Relaxed surfaces of Cd4Ta2O9 (P-3c1)

Miller indices refer to the conventional cell with roughly a = 5.5 Å, c = 14.8 Å. A slab's termination, or an adsorbate's site, needn't be the most stable one. Unless it was free, the lattice is the bulk crystal's, which may come from another functional.

A (0001) slab (8 Cd, 18 O and 4 Ta atoms), relaxed in r2SCAN:
30
Lattice="5.5539 0 0 -2.777 4.8098 0 0 0 28.8967" pbc="T T F"
Cd 0 3.207 8.09
O 3.879 0.145 8.397
O 0.963 1.378 8.397
O 3.489 3.287 8.397
Ta 0 0 9.251
Cd 2.777 1.603 9.867
O 1.475 0.003 10.787
O 4.813 1.276 10.787
O 2.042 3.53 10.787
Cd 0 3.207 11.597
Ta 0 0 12.332
O 0.72 1.551 13.17
O -1.794 3.411 13.17
O 1.074 4.658 13.17
Cd 2.777 1.603 14.103
Cd 0 3.207 14.793
O 1.703 0.152 15.727
O 4.571 1.399 15.727
O 2.057 3.259 15.727
Ta 0 0 16.565
Cd 2.777 1.603 17.3
O 0.735 1.28 18.11
O -2.036 3.534 18.11
O 1.301 4.806 18.11
Cd 0 3.207 19.03
Ta 0 0 19.645
O -0.712 1.523 20.499
O 1.814 3.432 20.499
O -1.102 4.665 20.499
Cd 2.777 1.603 20.807

A (10-12) slab (24 Cd, 54 O and 12 Ta atoms), relaxed in r2SCAN with the first 34 atoms held:
90
Lattice="5.5539 0 0 0 17.4985 0 0 0 27.8983" pbc="T T F"
Cd 0 0.147 11.679
Cd 2.777 8.897 11.679
Cd 0 6.774 12.202
Cd 2.777 15.524 12.202
O 3.759 1.612 12.413
O 4.572 10.362 12.413
O 4.49 4.614 12.525
O 3.841 13.363 12.525
O 3.505 7.207 12.896
O 4.826 15.956 12.896
Ta 2.777 5.216 13.096
Ta 0 13.966 13.096
Cd 0 2.839 13.45
Cd 2.777 11.588 13.45
O 2.046 3.679 13.946
O 1.321 6.513 13.949
O 0.731 12.428 13.946
O 1.456 15.263 13.949
O 0.731 0.599 13.952
O 2.046 9.348 13.952
Cd 2.777 1.439 14.448
Cd 0 10.188 14.448
Ta 2.777 7.81 14.803
Ta 0 16.56 14.803
O 3.505 5.82 15.003
O 4.826 14.57 15.003
O 4.49 8.413 15.373
O 3.841 17.163 15.373
O 4.572 2.665 15.486
O 3.759 11.415 15.486
Cd 0 6.252 15.697
Cd 2.777 15.002 15.697
Cd 2.777 4.13 16.219
Cd 0 12.88 16.219
O 4.508 7.921 7.587
O 3.823 16.671 7.587
Cd 0.024 0.224 8.172
Cd 2.753 8.974 8.172
O 1.651 6.957 8.54
O 1.126 15.706 8.54
O 1.924 0.951 8.882
O 0.853 9.7 8.882
Ta 0.036 7.804 9.067
Ta 2.741 16.553 9.067
Cd 2.835 5.479 9.536
Cd 5.496 14.228 9.536
O 4.213 0.41 9.945
O 3.473 3.297 9.921
O 4.868 6.172 9.936
O 4.117 9.159 9.945
O 4.858 12.047 9.921
O 3.463 14.922 9.936
Cd 5.499 4.045 10.57
Cd 2.832 12.795 10.57
Ta 2.797 1.69 10.696
Ta 5.534 10.44 10.696
O 0.721 8.424 11.027
O 2.056 17.173 11.027
O 1.069 2.299 11.295
O 1.708 11.048 11.295
O 1.772 5.263 11.481
O 1.005 14.012 11.481
O 1.772 7.764 16.417
O 1.005 16.514 16.417
O 1.708 1.979 16.604
O 1.069 10.728 16.604
O 0.721 4.603 16.872
O 2.056 13.352 16.872
Ta 5.534 2.587 17.202
Ta 2.797 11.336 17.202
Cd 2.832 0.232 17.328
Cd 5.499 8.982 17.328
O 4.858 0.98 17.978
O 4.117 3.868 17.954
O 4.868 6.854 17.963
O 3.473 9.73 17.978
O 4.213 12.617 17.954
O 3.463 15.604 17.963
Cd 2.835 7.548 18.363
Cd 5.496 16.298 18.363
Ta 0.036 5.223 18.832
Ta 2.741 13.973 18.832
O 0.853 3.327 19.017
O 1.924 12.076 19.017
O 1.651 6.07 19.358
O 1.126 14.819 19.358
Cd 2.753 4.053 19.727
Cd 0.024 12.803 19.727
O 4.508 5.106 20.312
O 3.823 13.855 20.312

A (10-14) slab (32 Cd, 72 O and 16 Ta atoms), relaxed in r2SCAN:
120
Lattice="5.5539 0 0 0 24.1623 0 0 0 26.539" pbc="T T F"
O 1.755 2.564 7.578
O 4.117 7.2 7.631
O 3.817 14.514 7.7
O 5.164 17.774 8.034
O 1.022 20.674 8.045
O 4.496 1.644 8.208
O 0.707 5.782 8.429
O 1.125 13.411 8.429
Cd 0.067 3.716 8.499
Cd 0.034 15.493 8.515
O 5.154 9.503 8.574
Cd 2.809 5.929 8.76
Ta 5.468 7.533 8.837
Ta 2.778 1.978 8.934
Cd 0.142 11.551 8.852
Ta 5.542 19.414 8.867
Cd 2.992 17.722 9.016
Ta 2.853 13.834 9.084
Cd 2.598 21.93 9.096
O 2.162 0.048 9.203
Cd 3.071 9.738 9.233
Cd 0.006 0.179 9.252
O 3.772 19.949 9.306
O 1.807 8.056 9.449
O 3.518 12.046 9.36
O 3.521 3.887 9.482
O 2.012 15.871 9.489
O 1.344 2.773 10.26
O 4.255 14.864 10.347
O 1.063 18.836 10.275
O 4.589 22.661 10.264
O 4.583 7.088 10.427
O 1.007 10.851 10.817
O 3.588 1.778 10.981
O 2.095 13.864 11.137
O 1.67 21.714 11.134
O 3.544 17.512 11.235
O 2.045 5.477 11.325
Ta 2.788 3.766 11.473
O 3.878 9.779 11.539
Cd 2.738 7.72 11.618
Ta 2.806 15.755 11.557
Cd 2.744 19.781 11.598
Cd 2.754 24.037 11.595
Cd 2.817 11.85 11.775
Cd 0.017 2.096 11.89
Cd 0.03 14.017 11.897
Ta 5.501 22.107 11.881
Cd 0.024 6.088 12.111
Cd 5.535 18.1 12.122
O 4.807 20.362 12.167
O 0.651 24.079 12.237
O 4.484 4.137 12.287
Ta 0.033 10.144 12.253
O 1.096 16.146 12.322
O 0.782 8.432 12.494
O 4.815 12.133 12.719
O 1.831 3.083 12.987
O 4.054 23.025 13.041
O 3.785 15.242 13.094
O 1.769 18.946 13.445
O 1.5 11.163 13.498
O 3.723 6.942 13.552
O 0.739 22.055 13.82
O 4.772 1.594 14.045
O 4.458 18.042 14.217
O 1.07 5.889 14.252
O 4.903 10.109 14.302
Ta 5.521 24.044 14.286
Cd 5.53 3.938 14.428
O 0.747 13.826 14.372
Cd 0.019 16.088 14.417
Cd 5.537 7.929 14.649
Cd 5.524 20.171 14.642
Ta 0.053 12.08 14.658
Cd 2.737 22.337 14.764
Cd 2.816 2.305 14.921
Cd 2.799 10.151 14.944
Cd 2.81 14.407 14.941
O 1.676 0.247 15
Ta 2.748 18.433 14.982
Ta 2.766 6.26 15.066
O 3.508 4.548 15.214
O 2.01 16.676 15.304
O 3.884 12.474 15.405
O 3.459 20.324 15.402
O 1.966 8.248 15.558
O 4.547 23.337 15.722
O 0.971 2.937 16.112
O 1.298 19.324 16.192
O 4.21 7.253 16.279
O 0.965 11.527 16.275
O 4.491 15.351 16.264
O 3.747 1.97 17.09
O 2.032 6.139 17.057
O 3.542 18.317 17.05
O 1.782 14.239 17.233
O 2.036 22.142 17.179
Cd 2.483 0.288 17.306
Cd 5.548 9.846 17.287
O 3.392 9.978 17.336
Cd 2.956 12.258 17.443
Cd 2.562 16.466 17.523
Ta 2.701 20.354 17.455
Ta 2.776 8.048 17.605
Ta 0.085 2.492 17.702
Ta 0.012 14.774 17.672
Cd 5.412 22.637 17.687
Cd 2.745 4.096 17.779
O 0.4 0.523 17.965
Cd 5.487 6.309 18.04
Cd 5.52 18.695 18.024
O 4.847 4.243 18.11
O 4.429 20.777 18.11
O 1.058 8.381 18.331
O 4.532 13.513 18.494
O 0.39 16.414 18.505
O 1.737 19.674 18.839
O 1.437 2.825 18.908
O 3.799 7.462 18.961
